Relaxed crystal structures

LuPtAu (I4mm), relaxed in PBEsol:
{"group": "I4mm", "cell": {"a": 3.555, "c": 8.824}, "sites": [["Lu", "2a", 0, 0, 0], ["Pt", "2a", 0, 0, 0.3435], ["Au", "2a", 0, 0, 0.6719]]}

Lu2Au3Hg (P4mm), relaxed in r2SCAN:
{"group": "P4mm", "cell": {"a": 3.672, "c": 9.076}, "sites": [["Lu", "1a", 0, 0, 0], ["Lu", "1b", 0.5, 0.5, 0.5181], ["Hg", "1a", 0, 0, 0.335], ["Au", "1a", 0, 0, 0.6725], ["Au", "1b", 0.5, 0.5, 0.1687], ["Au", "1b", 0.5, 0.5, 0.842]]}

LuAuGe (P63mc), relaxed in PBEsol:
{"group": "P6_3mc", "cell": {"a": 4.381, "c": 7.023}, "sites": [["Lu", "2a", 0, 0, 0], ["Au", "2b", "1/3", "2/3", 0.7025], ["Ge", "2b", "1/3", "2/3", 0.2937]]}

LuAuPb (P63mc), relaxed in r2SCAN:
{"group": "P6_3mc", "cell": {"a": 4.694, "c": 7.572}, "sites": [["Lu", "2a", 0, 0, 0], ["Au", "2b", "1/3", "2/3", 0.6508], ["Pb", "2b", "1/3", "2/3", 0.2678]]}

SrLuAu4 (P4/mmm), relaxed in r2SCAN:
{"group": "P4/mmm", "cell": {"a": 3.725, "c": 9.415}, "sites": [["Lu", "1a", 0, 0, 0], ["Sr", "1d", 0.5, 0.5, 0.5], ["Au", "2g", 0, 0, 0.3095], ["Au", "2h", 0.5, 0.5, 0.1558]]}

LuAu2In (Fm-3m), relaxed in PBEsol:
{"group": "Fm-3m", "cell": {"a": 6.809}, "sites": [["Lu", "4a", 0, 0, 0], ["In", "4b", 0.5, 0.5, 0.5], ["Au", "8c", 0.25, 0.25, 0.25]]}

Lu2Au3 (I4/mmm), relaxed in r2SCAN:
{"group": "I4/mmm", "cell": {"a": 3.619, "c": 15.677}, "sites": [["Lu", "4e", 0, 0, 0.3909], ["Au", "2a", 0, 0, 0], ["Au", "4e", 0, 0, 0.1999]]}
